Relaxed structures: I-42d AgAlS2(101) on Pm-3m SrZrO3(100)

2 cells of AgAlS2(101) on 4 of SrZrO3(100), with [010] along [011]; the film is strained by +2.6% and −0.4% in the plane and −1.3% along its normal. The learned potential PET-MAD placed the film on the substrate, for up to three pairs of terminations. DFT then relaxed up to 6 Å on each side of the interface, with the rest of the substrate held and the rest of the film rigid, and the same atoms of each slab alone.

The strained slab of I-42d AgAlS2(101) alone (16 Ag, 16 Al and 32 S atoms), relaxed in r2SCAN+rVV10:
64
Lattice="4.1398 4.1398 0 -8.2797 8.2797 0 0 0 32" pbc="T T F"
S 0.867 4.181 6.76
S -5.342 6.25 6.76
S 0.274 0.403 7.582
S -1.796 6.612 7.581
Al -1.011 4.568 7.751
Al -3.08 10.778 7.751
Al 2.309 4.863 8.292
Al -3.901 6.933 8.293
S -2.138 2.967 8.776
S -4.207 9.177 8.775
Ag -0.453 7.517 9.539
Ag -6.663 9.588 9.539
S 1.779 3.768 10.214
S -4.431 5.837 10.214
Ag -0.733 3.758 10.755
Ag -2.803 9.967 10.755
S -7.262 8.248 11.65
S -1.052 6.178 11.65
Al 2.942 4.284 12.065
Al -3.268 6.354 12.065
S -1.641 2.272 12.669
S -3.711 8.482 12.669
Al 0.372 6.854 13.28
Al -5.838 8.924 13.28
S 2.288 2.862 13.692
S -3.922 4.932 13.692
Ag -0.117 3.206 14.504
Ag -2.187 9.416 14.504
S -0.163 5.69 15.133
S -6.372 7.76 15.133
Ag 3.562 3.677 15.758
Ag -2.648 5.747 15.758
S -0.931 1.939 16.577
S -3.001 8.149 16.577
Al 0.991 6.235 16.989
Al -5.219 8.305 16.989
S -3.593 4.223 17.593
S -5.663 10.433 17.593
Al 0.491 2.596 18.204
Al -1.579 8.806 18.204
S 0.336 4.813 18.616
S -5.874 6.883 18.616
Ag -2.069 5.158 19.428
Ag -4.138 11.367 19.428
S -0.044 1.432 20.057
S -2.114 7.642 20.057
Ag 1.607 5.566 20.712
Ag -4.603 7.636 20.712
S -2.842 3.854 21.491
S -4.912 10.064 21.491
Al 1.15 1.931 21.897
Al -0.92 8.141 21.897
S 0.677 4.046 22.555
S -5.533 6.116 22.555
Al -1.469 4.421 23.241
Al -3.539 10.631 23.241
S 0.342 0.486 23.461
S -1.728 6.696 23.461
Ag 2.148 5.513 23.95
Ag -4.062 7.582 23.95
Ag 0.134 7.341 24.765
Ag -6.076 9.411 24.765
S -1.727 3.508 25.235
S -3.797 9.718 25.235

The interface (16 Ag, 16 Al, 60 O, 32 S, 20 Sr and 20 Zr atoms), relaxed in r2SCAN+rVV10:
164
Lattice="4.1398 4.1398 0 -8.2797 8.2797 0 0 0 53.76" pbc="T T F"
O 0.002 2.064 7.436
O -2.065 4.136 7.436
O 2.075 4.136 7.436
O -4.138 6.204 7.436
Zr -2.072 6.205 7.423
O 0.002 6.204 7.436
Zr 2.068 6.205 7.423
O -6.204 8.276 7.436
O -2.064 8.276 7.436
Zr -6.212 10.345 7.423
O -4.138 10.344 7.436
Zr -2.072 10.345 7.423
Sr -0.008 4.134 9.257
Sr 4.132 4.134 9.257
Sr -4.148 8.274 9.257
Sr -0.008 8.274 9.257
O -2.065 2.068 9.376
O -6.205 6.208 9.376
O -2.065 6.208 9.376
O -6.205 10.348 9.376
Zr -2.069 2.069 11.468
O 0.004 2.07 11.463
Zr 2.07 2.069 11.468
O -2.056 4.139 11.465
O 2.084 4.139 11.465
Zr -6.209 6.209 11.468
O -4.136 6.21 11.463
Zr -2.069 6.209 11.468
O 0.004 6.21 11.463
O -6.196 8.279 11.465
O -2.056 8.279 11.465
O -4.136 10.35 11.463
Sr 0 0 13.514
O -2.07 2.07 13.514
O 2.07 2.07 13.514
Sr -4.14 4.14 13.514
Sr 0 4.14 13.514
O -6.21 6.21 13.514
O -2.07 6.21 13.514
Sr -4.14 8.28 13.514
Zr -2.07 2.07 15.584
O 0 2.07 15.584
Zr 2.07 2.07 15.584
O -2.07 4.14 15.584
O 2.07 4.14 15.584
Zr -6.21 6.21 15.584
O -4.14 6.21 15.584
Zr -2.07 6.21 15.584
O 0 6.21 15.584
O -6.21 8.28 15.584
O -2.07 8.28 15.584
O -4.14 10.35 15.584
Sr 0 0 17.654
O -2.07 2.07 17.654
O 2.07 2.07 17.654
Sr -4.14 4.14 17.654
Sr 0 4.14 17.654
O -6.21 6.21 17.654
O -2.07 6.21 17.654
Sr -4.14 8.28 17.654
Zr -2.07 2.07 19.724
O 0 2.07 19.724
Zr 2.07 2.07 19.724
O -2.07 4.14 19.724
O 2.07 4.14 19.724
Zr -6.21 6.21 19.724
O -4.14 6.21 19.724
Zr -2.07 6.21 19.724
O 0 6.21 19.724
O -6.21 8.28 19.724
O -2.07 8.28 19.724
O -4.14 10.35 19.724
Sr 0.042 4.236 21.736
Sr -8.218 8.249 21.718
Sr -4.26 8.322 21.748
O -6.096 10.189 21.748
Sr -4.077 4.121 21.763
O -6.242 6.282 21.772
O 1.814 6.327 21.81
O -1.91 6.051 21.869
O -0.005 2.559 23.593
O 2.486 4.155 23.56
O -4.113 6.613 23.704
Zr 1.99 2.099 23.803
O -1.638 8.235 23.82
Zr -2.084 6.188 23.879
Zr 2.05 6.185 23.943
O -6.618 8.285 23.887
O -4.152 9.933 23.861
Zr -2.117 10.303 23.853
O -2.505 4.156 24.089
O -0.037 5.807 24.236
Sr -4.273 12.239 25.65
Sr -4.463 8.23 25.71
O -1.49 1.822 25.818
O 2.088 2.367 25.8
Sr -4.298 4.379 25.797
O -5.973 6.215 25.816
Sr 0.059 3.795 25.894
O -2.695 6.338 26.267
S -0.06 6.264 27.881
Al -2.295 6.533 27.94
S -6.498 8.219 28.187
S -2.905 8.665 28.605
S -0.729 2.551 28.935
Al 0.008 0.514 29.285
Al -2.897 2.932 29.475
Al -4.896 9.007 29.531
S -3.129 5.178 29.633
S 2.941 2.959 30.02
Ag -1.417 9.48 30.523
Ag 0.524 3.619 30.852
S 0.681 6.027 31.4
S -5.425 7.855 31.405
Ag -1.916 5.861 31.785
Ag -3.801 12.072 31.896
S 0.014 2.056 32.814
S -2.056 8.328 32.768
Al -2.199 2.271 33.215
Al -4.269 8.481 33.215
S -2.642 4.399 33.819
S -4.712 10.609 33.819
Al 1.441 2.771 34.43
Al -4.769 4.841 34.43
S 1.287 4.989 34.842
S -4.923 7.059 34.842
Ag -1.118 5.333 35.655
Ag -7.328 7.403 35.655
S 0.906 1.607 36.283
S -1.164 7.817 36.283
Ag -1.579 1.665 36.909
Ag -3.649 7.875 36.909
S -1.932 4.066 37.728
S -4.002 10.276 37.728
Al 2.06 2.153 38.139
Al -4.15 4.223 38.139
S 1.616 4.281 38.743
S -4.594 6.35 38.743
Al -0.51 4.723 39.354
Al -6.72 6.793 39.354
S -0.665 6.94 39.766
S -6.875 9.01 39.766
Ag -1 1.075 40.578
Ag -3.07 7.285 40.578
S -1.045 3.559 41.207
S -3.115 9.769 41.207
Ag -3.534 3.554 41.862
Ag -5.604 9.763 41.862
S 2.367 3.912 42.642
S -3.843 5.981 42.642
Al 0.149 4.059 43.048
Al -6.061 6.128 43.048
S -0.324 6.174 43.705
S -6.534 8.243 43.705
Al 3.74 4.478 44.391
Al -2.47 6.548 44.391
S -0.659 2.613 44.611
S -2.729 8.823 44.611
Ag -2.993 3.5 45.1
Ag -5.063 9.71 45.1
Ag 1.203 3.259 45.916
Ag -5.007 5.329 45.916
S 3.482 3.565 46.386
S -2.728 5.635 46.386

The interface (16 Ag, 16 Al, 60 O, 32 S, 20 Sr and 20 Zr atoms), relaxed in r2SCAN+rVV10:
164
Lattice="4.1398 4.1398 0 -8.2797 8.2797 0 0 0 51.84" pbc="T T F"
Zr -2.072 6.205 6.543
Zr 2.068 6.205 6.543
Zr -6.212 10.345 6.543
Zr -2.072 10.345 6.543
O 0.002 2.064 6.556
O -2.065 4.136 6.555
O 2.075 4.136 6.555
O -4.138 6.204 6.556
O 0.002 6.204 6.556
O -6.204 8.276 6.555
O -2.064 8.276 6.555
O -4.138 10.344 6.556
Sr -0.008 4.134 8.377
Sr 4.132 4.134 8.377
Sr -4.148 8.274 8.377
Sr -0.008 8.274 8.377
O -2.065 2.068 8.496
O -6.205 6.208 8.496
O -2.065 6.208 8.496
O -6.205 10.348 8.496
Zr -2.069 2.069 10.588
O 0.004 2.07 10.583
Zr 2.07 2.069 10.588
O -2.056 4.139 10.585
O 2.084 4.139 10.585
Zr -6.209 6.209 10.588
O -4.136 6.21 10.583
Zr -2.069 6.209 10.588
O 0.004 6.21 10.583
O -6.196 8.279 10.585
O -2.056 8.279 10.585
O -4.136 10.35 10.583
Sr 0 0 12.634
O -2.07 2.07 12.634
O 2.07 2.07 12.634
Sr -4.14 4.14 12.634
Sr 0 4.14 12.634
O -6.21 6.21 12.634
O -2.07 6.21 12.634
Sr -4.14 8.28 12.634
Zr -2.07 2.07 14.704
O 0 2.07 14.704
Zr 2.07 2.07 14.704
O -2.07 4.14 14.704
O 2.07 4.14 14.704
Zr -6.21 6.21 14.704
O -4.14 6.21 14.704
Zr -2.07 6.21 14.704
O 0 6.21 14.704
O -6.21 8.28 14.704
O -2.07 8.28 14.704
O -4.14 10.35 14.704
Sr 0 0 16.773
O -2.07 2.07 16.773
O 2.07 2.07 16.773
Sr -4.14 4.14 16.773
Sr 0 4.14 16.773
O -6.21 6.21 16.773
O -2.07 6.21 16.773
Sr -4.14 8.28 16.773
Zr -2.07 2.07 18.843
O 0 2.07 18.843
Zr 2.07 2.07 18.843
O -2.07 4.14 18.843
O 2.07 4.14 18.843
Zr -6.21 6.21 18.843
O -4.14 6.21 18.843
Zr -2.07 6.21 18.843
O 0 6.21 18.843
O -6.21 8.28 18.843
O -2.07 8.28 18.843
O -4.14 10.35 18.843
Sr -4.135 4.234 20.838
Sr -4.049 8.304 20.832
Sr -0.032 0.119 20.861
O -1.925 1.936 20.914
O 1.869 2.131 20.888
Sr 0.086 4.088 20.866
O -2.304 6.293 20.929
O -1.909 10.133 20.934
O -0.014 6.652 22.683
O -5.703 8.289 22.715
O -4.083 10.783 22.687
O -1.646 4.113 22.828
O 1.691 4.127 22.972
Zr -2.074 6.164 22.981
Zr 2.027 6.198 22.987
Zr -6.218 6.258 22.982
Zr -6.187 10.318 22.975
O -0.002 1.709 23.206
O -4.119 5.842 23.229
O -2.38 8.299 23.264
Sr 0.021 4.049 24.845
Sr -0.118 8.018 24.833
Sr 3.989 4.021 24.948
Sr -4.307 8.338 24.853
O -5.717 10.303 24.904
O -1.607 5.944 24.975
O 1.608 6.197 25.012
O -6.355 6.778 25.026
Ag -2.228 5.562 26.931
S 0.069 1.977 27.079
Ag -6.12 6.725 27.123
S -2.108 8.172 27.247
Ag 1.706 6.036 27.337
Ag -4.294 8.483 28.462
S -4.937 10.88 28.53
S -2.927 4.266 28.758
Al 1.075 2.563 28.891
Al -1.007 8.638 29.097
S 0.673 4.784 29.385
S -5.623 6.711 29.59
Al -1.395 5.111 30.215
Al -3.621 11.459 30.24
S 0.509 1.239 30.683
S -1.637 7.294 30.77
Ag 2.133 5.577 31.324
Ag -4.083 7.707 31.409
S -1.879 3.959 32.077
S -3.949 10.168 32.077
Ag 1.846 1.946 32.702
Ag -0.224 8.156 32.702
S 1.493 4.347 33.521
S -4.717 6.417 33.521
Al -0.726 4.504 33.932
Al -2.796 10.714 33.932
S -1.169 6.632 34.536
S -7.379 8.702 34.536
Al 2.914 5.004 35.148
Al -3.296 7.074 35.148
S -1.38 3.082 35.559
S -3.45 9.292 35.559
Ag 0.355 7.566 36.372
Ag -5.855 9.636 36.372
S 2.379 3.84 37.001
S -3.83 5.91 37.001
Ag -0.106 3.897 37.626
Ag -2.176 10.107 37.626
S -0.459 6.299 38.445
S -6.669 8.368 38.445
Al 3.533 4.385 38.856
Al -2.677 6.455 38.856
S -1.051 2.373 39.46
S -3.121 8.583 39.46
Al 0.963 6.956 40.072
Al -5.247 9.026 40.072
S 2.878 2.964 40.483
S -3.332 5.033 40.483
Ag 0.467 3.294 41.363
Ag -1.603 9.504 41.363
S 0.441 5.796 41.92
S -5.769 7.866 41.92
Ag -2.023 5.66 42.596
Ag -4.093 11.87 42.596
S -0.352 1.891 43.346
S -2.422 8.101 43.346
Al 1.545 6.328 43.838
Al -4.665 8.398 43.838
Al 1.262 3.019 44.355
Al -4.948 5.088 44.355
S -2.911 4.291 44.546
S -4.981 10.501 44.546
S 0.857 4.884 45.363
S -5.353 6.954 45.363

The strained slab of I-42d AgAlS2(101) alone (16 Ag, 16 Al and 32 S atoms), relaxed in r2SCAN+rVV10:
64
Lattice="4.1398 4.1398 0 -8.2797 8.2797 0 0 0 32" pbc="T T F"
S 0.223 2.225 6.773
S -1.846 8.435 6.772
Ag 4.025 4.078 7.188
Ag -2.184 6.148 7.188
Ag -1.932 1.942 8.04
Ag -4.002 8.152 8.039
S -2.781 4.293 8.529
S -4.851 10.503 8.529
Al 1.155 2.473 8.758
Al -0.915 8.683 8.758
S 0.77 4.614 9.448
S -5.44 6.684 9.448
Al -1.342 5.09 10.103
Al -3.412 11.3 10.103
S 0.588 1.097 10.501
S -1.482 7.307 10.501
Ag 2.296 5.552 11.281
Ag -3.913 7.622 11.281
S -1.846 3.902 11.945
S -3.915 10.112 11.945
Ag 1.879 1.889 12.571
Ag -0.191 8.099 12.571
S 1.526 4.29 13.39
S -4.684 6.36 13.39
Al -0.692 4.447 13.801
Al -2.762 10.657 13.801
S -1.136 6.575 14.405
S -7.346 8.645 14.405
Al 2.948 4.947 15.017
Al -3.262 7.017 15.017
S -1.347 3.025 15.428
S -3.417 9.235 15.428
Ag 0.388 7.509 16.241
Ag -5.821 9.579 16.241
S 2.413 3.783 16.869
S -3.797 5.853 16.869
Ag -0.072 3.841 17.495
Ag -2.142 10.05 17.495
S -0.425 6.242 18.314
S -6.635 8.312 18.314
Al 3.566 4.329 18.725
Al -2.644 6.399 18.725
S -1.017 2.317 19.329
S -3.087 8.527 19.329
Al 0.996 6.899 19.94
Al -5.214 8.969 19.94
S -3.298 4.977 20.352
S -5.368 11.186 20.352
Ag 0.5 3.237 21.232
Ag -1.57 9.447 21.232
S 0.475 5.739 21.789
S -5.735 7.809 21.789
Ag -1.99 5.603 22.464
Ag -4.06 11.813 22.464
S -0.318 1.835 23.215
S -2.388 8.044 23.215
Al 1.578 6.271 23.707
Al -4.631 8.341 23.707
Al 1.295 2.962 24.223
Al -4.915 5.032 24.223
S -2.878 4.234 24.415
S -4.947 10.444 24.415
S 0.891 4.827 25.232
S -5.319 6.897 25.232
